Relaxed structures: P21 HfZrO4(102) [ferroelectric hafnia (210)] on P-6c2 BaTiSi3O9(11-20)

2 cells of HfZrO4(102) on 1 of BaTiSi3O9(11-20), with [010] along [0001]; the film is strained by +1.1% and −3.3% in the plane and +0.8% along its normal. The learned potential PET-MAD placed the film on the substrate, for up to three pairs of terminations. DFT then relaxed up to 6 Å on each side of the interface, with the rest of the substrate held and the rest of the film rigid, and the same atoms of each slab alone.

The interface (12 Ba, 32 Hf, 236 O, 36 Si, 12 Ti and 32 Zr atoms), relaxed in r2SCAN+rVV10:
360
Lattice="9.7843 0 0 0 11.4841 0 0 0 53.76" pbc="T T F"
O 2.422 4.176 6.716
O 1.095 7.504 7.994
O 3.822 7.515 8.035
Si 2.444 3.462 8.059
O 2.449 9.838 8.192
Si 2.45 8.188 8.441
O 1.124 0.596 8.89
O 3.761 0.61 8.882
O 1.112 3.247 8.942
O 3.787 3.261 8.931
Si 2.447 11.137 9.112
O 7.342 6.983 9.293
Ba 4.93 5.975 9.481
Ba 9.761 5.986 9.455
Ti 0.193 1.863 9.848
Ti 4.693 1.869 9.845
O 2.426 8.068 10.149
O 7.338 9.552 10.188
O 6.046 3.13 10.312
O 8.644 3.151 10.319
Si 7.324 11.105 10.258
O 5.966 0.372 10.414
O 8.683 0.385 10.379
Si 7.342 7.903 10.574
O 2.451 10.68 10.709
Si 7.341 3.361 11.261
Si 2.443 9.143 11.335
O 1.105 1.814 11.407
O 3.771 1.827 11.396
O 5.992 7.66 11.43
O 8.696 7.671 11.426
O 2.432 4.14 11.553
Si 2.437 2.583 11.919
O 7.334 4.859 11.944
O 1.103 6.288 12.139
O 3.797 6.273 12.136
O 1.124 9.082 12.276
O 3.766 9.068 12.271
O 7.343 2.32 12.545
Si 2.446 5.507 12.505
Ti 0.008 7.639 12.959
Ti 4.886 7.636 12.958
Ba 0.088 11.334 13.178
Ba 4.792 11.332 13.164
O 2.446 2.308 13.508
Si 7.338 5.485 13.48
O 5.996 9.075 13.752
O 8.68 9.075 13.752
O 5.996 6.299 13.86
O 8.68 6.299 13.86
O 2.446 4.946 14.052
Si 7.338 2.566 14.195
O 7.338 4.176 14.497
O 1.104 7.594 14.607
O 3.788 7.594 14.607
Si 7.338 9.171 14.632
O 5.996 1.851 14.717
O 8.68 1.851 14.717
Si 2.446 3.429 14.693
O 2.446 9.918 14.828
Si 2.446 8.308 15.13
O 7.338 10.688 15.273
O 1.104 0.557 15.465
O 3.788 0.557 15.465
O 1.104 3.333 15.573
O 3.788 3.333 15.573
Si 2.446 11.232 15.822
O 7.338 8.104 15.875
Ti 0 1.914 16.32
Ti 4.892 1.914 16.32
Ba 0 5.742 16.32
Ba 4.892 5.742 16.32
O 2.446 8.104 16.765
Si 7.338 11.232 16.818
O 5.996 3.333 17.067
O 8.68 3.333 17.067
O 5.996 0.557 17.175
O 8.68 0.557 17.175
O 2.446 10.688 17.367
Si 7.338 8.308 17.51
O 7.338 9.918 17.812
O 1.104 1.851 17.923
O 3.788 1.851 17.923
Si 7.338 3.429 17.947
O 5.996 7.594 18.033
O 8.68 7.594 18.033
Si 2.446 9.171 18.008
O 2.446 4.176 18.143
Si 2.446 2.566 18.445
O 7.338 4.946 18.588
O 1.104 6.299 18.78
O 3.788 6.299 18.78
O 1.104 9.075 18.888
O 3.788 9.075 18.888
Si 2.446 5.49 19.137
O 7.338 2.362 19.191
Ba 0 0 19.635
Ba 4.892 0 19.635
Ti 0 7.656 19.635
Ti 4.892 7.656 19.635
O 2.446 2.362 20.08
Si 7.338 5.49 20.133
O 5.996 9.075 20.382
O 8.68 9.075 20.382
O 5.996 6.299 20.491
O 8.68 6.299 20.491
O 2.446 4.946 20.682
Si 7.338 2.566 20.825
O 7.338 4.176 21.127
O 1.104 7.594 21.238
O 3.788 7.594 21.238
O 5.996 1.851 21.348
O 8.68 1.851 21.348
Si 2.446 3.429 21.323
Si 7.338 9.171 21.262
O 2.446 9.918 21.459
Si 2.446 8.308 21.76
O 7.338 10.688 21.903
O 1.104 0.557 22.095
O 3.788 0.557 22.095
O 1.104 3.333 22.203
O 3.788 3.333 22.203
O 7.268 8.074 22.462
Si 2.446 11.228 22.465
Ba 4.976 5.642 22.764
Ba 0.044 5.667 22.884
Ti 0.033 1.919 23.006
Ti 4.823 1.942 23.072
O 8.676 3.395 23.375
O 2.423 8.032 23.394
Si 7.292 11.251 23.434
O 8.661 0.536 23.738
O 6.001 3.348 23.691
O 5.944 0.561 23.819
O 2.453 10.614 24.009
Si 7.134 8.31 24.066
Si 7.453 3.431 24.4
O 7.275 9.896 24.419
O 5.713 7.686 24.489
O 1.055 2.087 24.633
O 8.449 7.487 24.579
Si 2.357 9.087 24.649
O 3.682 2.093 24.695
O 7.621 4.93 25.035
O 0.931 8.975 25.406
O 7.692 2.324 25.511
Si 2.328 2.454 25.616
O 3.587 8.854 25.649
O 1.114 6.32 25.862
Ti 9.53 7.605 26.032
O 2.349 4.042 26.181
Ti 4.882 7.509 26.242
Ba 9.54 11.283 26.161
Ba 4.667 11.462 26.277
O 5.934 6.06 26.509
Si 7.347 5.288 26.622
O 2.306 1.441 26.909
Si 2.03 5.486 26.955
O 8.525 8.751 27.042
O 8.583 6.205 27.149
Si 7.893 2.388 27.153
O 3.396 6.447 27.209
O 5.889 8.658 27.182
O 9.409 1.994 27.45
O 6.846 1.183 27.472
O 7.379 3.921 27.479
Si 7.25 8.768 28.144
O 1.211 5.436 28.387
O 0.473 11.089 28.637
O 4.885 10.96 28.699
Hf 1.357 1.43 28.869
O 5.425 5.286 28.878
O 7.489 10.166 28.862
O 7.418 7.531 29.162
Zr 9.187 6.53 29.296
Hf 6.272 0.817 29.391
Zr 4.218 6.707 29.42
O 5.094 2.474 29.566
O 2.636 2.921 29.602
O 0.201 2.855 29.734
O 7.486 2.597 29.781
O 0.03 8.368 29.803
O 5.238 8.411 29.834
O 2.735 8.459 29.823
O 2.793 0.393 30.025
Hf 9.183 10.428 30.149
Zr 6.231 4.141 30.275
O 8.147 5.237 30.344
Hf 3.924 10.104 30.263
Zr 1.421 4.272 30.478
O 3.082 5.558 30.514
O 7.785 0.325 30.609
O 0.454 0.666 31.096
Zr 3.759 2.038 31.091
O 0.575 6.171 31.141
O 5.208 0.502 31.194
Zr 8.722 2.136 31.277
O 5.49 6.139 31.333
Hf 1.476 8.094 31.418
Hf 6.33 8.021 31.563
O 5.084 9.644 31.945
O 0.25 9.724 31.896
O 5.037 3.594 31.975
O 7.554 9.673 32.049
O 0.187 3.679 32.136
O 2.654 9.822 32.056
O 2.598 3.724 32.165
O 7.476 3.731 32.207
O 8.095 7.263 32.349
O 3.173 7.321 32.443
Hf 3.86 5.396 32.499
Hf 8.705 5.359 32.5
O 3.1 1.006 32.809
Zr 6.35 11.274 32.778
Zr 1.391 11.353 32.789
O 8.027 1.018 32.916
O 0.776 7.868 33.505
O 5.658 7.854 33.533
Zr 3.834 9.045 33.605
Zr 8.782 9.007 33.583
O 5.599 1.52 33.869
O 0.712 1.554 33.887
Hf 6.279 3.42 33.864
Hf 1.406 3.464 33.899
O 0.183 5.21 34.166
O 5.084 5.161 34.157
O 2.627 5.255 34.332
O 7.519 5.255 34.332
O 0.179 10.573 34.391
O 5.071 10.573 34.391
O 2.625 10.644 34.541
O 7.517 10.644 34.541
Hf 3.843 0.884 34.843
Hf 8.735 0.884 34.843
O 3.206 2.814 34.79
O 8.098 2.814 34.79
Zr 1.391 6.785 35.13
Zr 6.284 6.785 35.13
O 3.226 7.878 35.152
O 8.118 7.878 35.152
O 0.782 3.431 35.915
O 5.674 3.431 35.915
Zr 3.839 4.523 35.938
Zr 8.731 4.523 35.938
Hf 1.399 10.421 36.226
Hf 6.291 10.421 36.226
O 0.758 8.494 36.276
O 5.65 8.494 36.276
O 0.181 0.664 36.528
O 5.073 0.664 36.528
O 2.627 0.737 36.678
O 7.519 0.737 36.678
O 0.179 6.055 36.737
O 5.071 6.055 36.737
O 2.625 6.127 36.887
O 7.517 6.127 36.887
O 3.206 9.781 37.136
O 8.098 9.781 37.136
Hf 3.843 7.851 37.189
Hf 8.735 7.851 37.189
Zr 1.391 2.267 37.476
Zr 6.284 2.267 37.476
O 3.226 3.36 37.498
O 8.118 3.36 37.498
Zr 3.839 0.005 38.284
Zr 8.731 0.005 38.284
O 0.782 10.398 38.261
O 5.674 10.398 38.261
O 0.758 3.976 38.622
O 5.65 3.976 38.622
Hf 1.399 5.904 38.572
Hf 6.291 5.904 38.572
O 0.181 7.631 38.874
O 5.073 7.631 38.874
O 2.627 7.704 39.024
O 7.519 7.704 39.024
O 0.179 1.538 39.083
O 5.071 1.538 39.083
O 2.625 1.609 39.233
O 7.517 1.609 39.233
Hf 3.843 3.334 39.535
Hf 8.735 3.334 39.535
O 3.206 5.264 39.482
O 8.098 5.264 39.482
Zr 1.391 9.234 39.822
Zr 6.284 9.234 39.822
O 3.226 10.327 39.844
O 8.118 10.327 39.844
O 0.782 5.88 40.607
O 5.674 5.88 40.607
Zr 3.839 6.972 40.63
Zr 8.731 6.972 40.63
Hf 1.399 1.386 40.918
Hf 6.291 1.386 40.918
O 0.758 10.943 40.968
O 5.65 10.943 40.968
O 0.181 3.114 41.22
O 5.073 3.114 41.22
O 2.627 3.186 41.37
O 7.519 3.186 41.37
O 0.179 8.505 41.429
O 5.071 8.505 41.429
O 2.625 8.576 41.579
O 7.517 8.576 41.579
O 3.179 0.74 41.848
O 8.071 0.74 41.848
Hf 3.833 10.313 41.885
Hf 8.726 10.313 41.885
Zr 1.455 4.761 42.152
Zr 6.347 4.761 42.152
O 3.252 5.853 42.234
O 8.145 5.853 42.234
O 0.715 1.305 42.946
O 5.607 1.305 42.946
Zr 3.89 2.47 42.925
Zr 8.782 2.47 42.925
O 0.758 6.468 43.286
O 5.651 6.468 43.286
Hf 1.345 8.404 43.252
Hf 6.237 8.404 43.252
O 0.122 10.063 43.56
O 5.014 10.063 43.56
O 0.271 3.985 43.693
O 5.163 3.985 43.693
O 2.585 10.097 43.768
O 7.477 10.097 43.768
O 2.723 4.038 43.908
O 7.615 4.038 43.908
Hf 4.023 5.667 44.306
Hf 8.915 5.667 44.306
O 3.005 1.461 44.51
O 7.898 1.461 44.51
O 2.955 7.557 44.478
O 7.847 7.557 44.478
Zr 1.306 0.131 44.568
Zr 6.198 0.131 44.568
O 0.575 8.289 45.287
O 5.467 8.289 45.287
Zr 3.73 9.5 45.51
Zr 8.622 9.5 45.51
O 0.526 2.018 45.624
O 5.419 2.018 45.624
Hf 1.619 3.763 45.604
Hf 6.511 3.763 45.604
O 0.476 5.395 45.936
O 5.368 5.395 45.936
O 2.928 5.412 46.025
O 7.82 5.412 46.025
O 0.049 11.02 46.044
O 4.941 11.02 46.044
Zr 1.847 7.053 46.22
Zr 6.739 7.053 46.22
O 2.515 11.119 46.237
O 7.407 11.119 46.237
Hf 3.707 1.256 46.346
Hf 8.599 1.256 46.346
O 2.741 2.831 46.993
O 7.633 2.831 46.993
O 3.039 8.37 47.043
O 7.931 8.37 47.043

The strained slab of P21 HfZrO4(102) [ferroelectric hafnia (210)] alone (32 Hf, 128 O and 32 Zr atoms), relaxed in r2SCAN+rVV10:
192
Lattice="9.7843 0 0 0 11.4841 0 0 0 32" pbc="T T F"
O 0.588 5.373 6.846
O 5.48 5.373 6.846
O 0.292 10.921 6.892
O 5.184 10.921 6.893
Hf 1.259 1.016 7.525
Hf 6.151 1.016 7.525
O 0.065 2.629 7.646
O 4.956 2.629 7.646
Zr 4.29 6.705 7.65
Zr 9.182 6.705 7.65
O 2.494 2.735 7.837
O 7.386 2.735 7.837
O 0.487 8.341 7.856
O 5.379 8.341 7.856
O 2.923 8.362 7.956
O 7.815 8.362 7.957
O 2.967 0.252 8.266
O 7.859 0.252 8.266
Hf 4.069 9.992 8.281
Hf 8.961 9.993 8.281
Zr 1.278 4.252 8.37
Zr 6.17 4.252 8.37
O 3.018 5.466 8.59
O 7.91 5.466 8.59
Zr 3.748 2.132 9.308
Zr 8.64 2.132 9.308
O 0.559 0.803 9.365
O 5.451 0.803 9.365
O 0.503 6.196 9.402
O 5.395 6.196 9.402
Hf 1.572 8.082 9.575
Hf 6.465 8.082 9.575
O 0.268 9.711 9.981
O 5.161 9.711 9.981
O 0.128 3.646 10.109
O 5.02 3.646 10.109
O 2.713 9.769 10.195
O 7.606 9.769 10.195
O 2.558 3.69 10.318
O 7.45 3.69 10.319
Hf 3.784 5.345 10.62
Hf 8.676 5.345 10.62
O 3.213 7.287 10.589
O 8.105 7.287 10.589
O 3.165 0.96 10.942
O 8.057 0.96 10.942
Zr 1.441 11.287 10.953
Zr 6.333 11.287 10.953
O 0.815 7.904 11.655
O 5.707 7.904 11.655
Zr 3.899 8.994 11.727
Zr 8.791 8.994 11.727
O 0.736 1.53 12.04
O 5.628 1.53 12.041
Hf 1.383 3.441 11.992
Hf 6.275 3.441 11.992
O 0.182 5.177 12.267
O 5.074 5.177 12.267
O 2.627 5.254 12.457
O 7.519 5.254 12.457
O 0.178 10.572 12.516
O 5.071 10.572 12.516
O 2.624 10.644 12.666
O 7.516 10.644 12.666
O 3.205 2.814 12.915
O 8.097 2.814 12.915
Hf 3.843 0.884 12.968
Hf 8.735 0.884 12.968
Zr 1.391 6.784 13.255
Zr 6.283 6.784 13.255
O 3.225 7.877 13.277
O 8.117 7.877 13.277
O 0.781 3.43 14.04
O 5.673 3.43 14.04
Zr 3.839 4.522 14.063
Zr 8.731 4.522 14.063
O 0.757 8.493 14.401
O 5.649 8.493 14.401
Hf 1.398 10.421 14.351
Hf 6.29 10.421 14.351
O 0.18 0.664 14.653
O 5.072 0.664 14.653
O 2.627 0.737 14.803
O 7.519 0.737 14.803
O 0.178 6.055 14.862
O 5.071 6.055 14.862
O 2.624 6.126 15.012
O 7.516 6.126 15.012
Hf 3.843 7.851 15.314
Hf 8.735 7.851 15.314
O 3.205 9.781 15.261
O 8.097 9.781 15.261
Zr 1.391 2.267 15.601
Zr 6.283 2.267 15.601
O 3.225 3.36 15.623
O 8.117 3.36 15.623
Zr 3.839 0.005 16.409
Zr 8.731 0.005 16.409
O 0.781 10.397 16.386
O 5.673 10.397 16.386
O 0.757 3.976 16.747
O 5.649 3.976 16.747
Hf 1.398 5.903 16.697
Hf 6.29 5.903 16.697
O 0.18 7.631 16.999
O 5.072 7.631 16.999
O 2.627 7.703 17.149
O 7.519 7.703 17.149
O 0.178 1.538 17.208
O 5.071 1.538 17.208
O 2.624 1.609 17.358
O 7.516 1.609 17.358
O 3.205 5.263 17.607
O 8.097 5.263 17.607
Hf 3.843 3.333 17.66
Hf 8.735 3.333 17.66
Zr 1.391 9.233 17.947
Zr 6.283 9.233 17.947
O 3.225 10.326 17.969
O 8.117 10.326 17.969
O 0.781 5.88 18.732
O 5.673 5.88 18.732
Zr 3.839 6.972 18.755
Zr 8.731 6.972 18.755
Hf 1.398 1.386 19.043
Hf 6.29 1.386 19.043
O 0.757 10.943 19.093
O 5.649 10.943 19.093
O 0.18 3.113 19.345
O 5.072 3.113 19.345
O 2.627 3.186 19.495
O 7.519 3.186 19.495
O 0.178 8.504 19.554
O 5.071 8.504 19.554
O 2.624 8.575 19.704
O 7.516 8.575 19.704
O 3.178 0.739 19.973
O 8.07 0.739 19.973
Hf 3.833 10.312 20.01
Hf 8.725 10.312 20.01
Zr 1.454 4.76 20.277
Zr 6.346 4.76 20.277
O 3.252 5.853 20.359
O 8.144 5.853 20.359
Zr 3.889 2.47 21.05
Zr 8.781 2.47 21.05
O 0.715 1.305 21.071
O 5.607 1.305 21.071
O 0.758 6.468 21.411
O 5.65 6.468 21.411
Hf 1.344 8.404 21.377
Hf 6.236 8.404 21.377
O 0.121 10.062 21.685
O 5.013 10.062 21.685
O 0.27 3.984 21.818
O 5.162 3.984 21.818
O 2.584 10.097 21.893
O 7.476 10.097 21.893
O 2.722 4.038 22.033
O 7.614 4.038 22.033
Hf 4.022 5.667 22.431
Hf 8.915 5.667 22.431
O 3.005 1.461 22.635
O 7.897 1.461 22.635
O 2.954 7.557 22.603
O 7.846 7.557 22.603
Zr 1.305 0.131 22.693
Zr 6.197 0.131 22.693
O 0.574 8.289 23.412
O 5.466 8.289 23.412
Zr 3.729 9.5 23.635
Zr 8.621 9.5 23.635
O 0.526 2.018 23.749
O 5.418 2.018 23.749
Hf 1.618 3.762 23.729
Hf 6.511 3.762 23.729
O 0.475 5.394 24.061
O 5.367 5.394 24.061
O 2.927 5.412 24.15
O 7.82 5.412 24.15
O 0.048 11.019 24.169
O 4.941 11.019 24.169
Zr 1.846 7.053 24.345
Zr 6.738 7.053 24.345
O 2.514 11.118 24.362
O 7.407 11.118 24.362
Hf 3.706 1.256 24.471
Hf 8.598 1.256 24.471
O 2.74 2.831 25.118
O 7.632 2.831 25.118
O 3.038 8.37 25.168
O 7.931 8.37 25.168
